Relaxed surfaces of Hg3CdS4 (I-42m)

Miller indices refer to the conventional cell with roughly a = 6.0 Å, c = 11.9 Å. A slab's termination, or an adsorbate's site, needn't be the most stable one. Unless it was free, the lattice is the bulk crystal's, which may come from another functional.

A (001) slab (3 Cd, 9 Hg and 12 S atoms), relaxed in r2SCAN+rVV10:
24
Lattice="5.8831 0 0 0 5.8831 0 0 0 32.0309" pbc="T T F"
Hg 0 2.942 8.393
S 1.657 1.313 8.577
S 4.226 4.57 8.577
Hg 0 0 10.096
Cd 2.942 2.942 10.11
S 4.422 1.497 11.589
S 1.461 4.386 11.589
Hg 2.942 0 13.028
Hg 0 2.942 13.112
S 1.474 1.448 14.552
S 4.409 4.435 14.552
Cd 0 0 16.015
Hg 2.942 2.942 16.015
S 4.409 1.448 17.479
S 1.474 4.435 17.479
Hg 0 2.942 18.919
Hg 2.942 0 19.003
S 1.461 1.497 20.442
S 4.422 4.386 20.442
Hg 0 0 21.935
Cd 2.942 2.942 21.921
S 4.226 1.313 23.454
S 1.657 4.57 23.454
Hg 0 2.942 23.638

A (001) slab (3 Cd, 9 Hg and 12 S atoms), relaxed in r2SCAN+rVV10 with the first 12 atoms held:
24
Lattice="5.8831 0 0 0 5.8831 0 0 0 30.569" pbc="T T F"
S 1.461 1.461 11.612
S 4.422 4.422 11.612
Cd 0 0 13.074
Hg 2.942 2.942 13.074
S 4.422 1.461 14.536
S 1.461 4.422 14.536
Hg 2.942 0 16.015
Hg 0 2.942 16.015
S 1.48 1.48 17.495
S 4.403 4.403 17.495
Hg 0 0 18.957
Cd 2.942 2.942 18.957
Hg 0 0 5.659
Cd 2.942 2.942 8.369
S 4.591 1.292 8.579
S 1.292 4.591 8.579
Hg 2.942 0 10.108
Hg 0 2.942 10.108
S 4.438 1.445 20.408
S 1.445 4.438 20.408
Hg 2.942 0 21.943
Hg 0 2.942 21.943
S 2.203 2.203 23.296
S 3.68 3.68 23.296

A (114) slab (5 Cd, 15 Hg and 20 S atoms), relaxed in r2SCAN+rVV10 with the first 16 atoms held:
40
Lattice="8.3199 0 0 4.1599 10.1901 0 0 0 25.1891" pbc="T T F"
Hg 2.08 0 10.793
Hg 6.24 0 10.793
S 6.226 7.638 10.786
S 10.413 7.638 10.786
S 4.16 0.844 12.009
S 8.32 0.866 11.994
Hg 4.16 3.397 11.994
Cd 8.32 3.397 11.994
S 2.066 4.241 13.188
S 6.253 4.241 13.188
Hg 6.24 6.794 13.195
Hg 10.4 6.794 13.195
Hg 0 0.001 14.396
Cd 4.16 0.001 14.396
S 4.16 7.637 14.411
S 8.32 7.659 14.396
S 4.362 7.63 7.148
S 8.586 7.772 7.122
Cd 6.498 8.942 7.487
Hg 10.88 9.138 7.546
S 1.507 0.93 8.4
S 5.656 0.969 8.382
Hg 2.971 2.732 8.838
Hg 7.165 2.739 8.849
Hg 8.274 6.826 9.397
Cd 4.131 6.777 9.539
S 4.595 4.264 9.595
S 8.759 4.285 9.639
S 2.095 1.028 15.501
S 6.219 1.026 15.504
Hg 2.153 3.907 15.699
Hg 6.272 3.903 15.703
Cd 4.183 6.64 16.883
Hg 8.338 6.577 16.936
S 4.206 4.149 17.019
S 8.367 4.091 16.99
Hg 6.26 9.448 17.02
Hg 10.4 9.443 17.021
S 6.243 7.478 18.21
S 10.442 7.473 18.21

A (110) slab (3 Cd, 9 Hg and 12 S atoms), relaxed in r2SCAN+rVV10 with the first 8 atoms held:
24
Lattice="7.2057 0 0 -2.4026 6.7934 0 0 0 24.7934" pbc="T T F"
S 6.012 0.844 11.35
Hg 3.603 0 11.363
Hg -1.201 3.397 11.363
S 1.208 4.241 11.377
Hg 0 0 13.443
S 2.402 0.865 13.443
Cd 2.402 3.397 13.443
S 4.788 4.24 13.443
S 1.207 4.241 7.016
S 6.067 0.805 7.062
Hg -0.918 3.17 7.71
Hg 1.508 6.602 7.71
Hg 2.303 3.467 9.147
Cd 7.165 0.029 9.204
S 2.341 0.897 9.323
S 4.738 4.288 9.323
S 5.932 0.901 15.479
S 1.173 4.265 15.483
Hg 3.504 0.036 15.65
Hg 5.937 3.478 15.65
Hg 2.726 3.167 17.132
Cd -2.153 6.617 17.094
S 2.41 0.807 17.788
S 4.846 4.252 17.788

A (102) slab (5 Cd, 15 Hg and 20 S atoms), relaxed in r2SCAN+rVV10:
40
Lattice="5.8831 0 0 0 16.6406 0 0 0 22.7265" pbc="T T F"
S 4.392 8.328 6.994
S 4.395 12.509 7.024
S 4.382 16.617 7.024
S 4.458 4.15 7.06
Hg 3.273 2.091 7.703
Hg 3.282 6.221 7.684
Hg 3.253 10.412 7.683
Cd 3.2 14.561 7.713
Hg 5.748 8.338 9.12
Cd 5.803 4.154 9.21
Hg 5.716 12.488 9.167
Hg 5.713 16.626 9.155
S 1.352 2.063 9.305
S 1.354 6.247 9.279
S 1.362 10.414 9.313
S 1.352 14.558 9.351
S 4.37 4.165 11.339
Hg 2.9 6.27 11.324
S 4.366 8.355 11.339
Hg 2.879 2.081 11.363
Cd 2.849 10.401 11.363
S 4.366 12.447 11.387
Hg 2.9 14.532 11.402
S 4.37 16.637 11.387
S 1.352 2.099 13.421
S 1.352 6.244 13.376
S 1.362 10.388 13.414
S 1.354 14.555 13.447
Cd 5.803 0.008 13.517
Hg 5.713 4.176 13.571
Hg 5.716 8.314 13.559
Hg 5.748 12.464 13.606
Hg 3.273 2.071 15.023
Cd 3.2 6.241 15.014
Hg 3.253 10.39 15.043
Hg 3.282 14.581 15.043
S 4.458 0.011 15.666
S 4.382 4.185 15.702
S 4.395 8.293 15.702
S 4.392 12.474 15.733
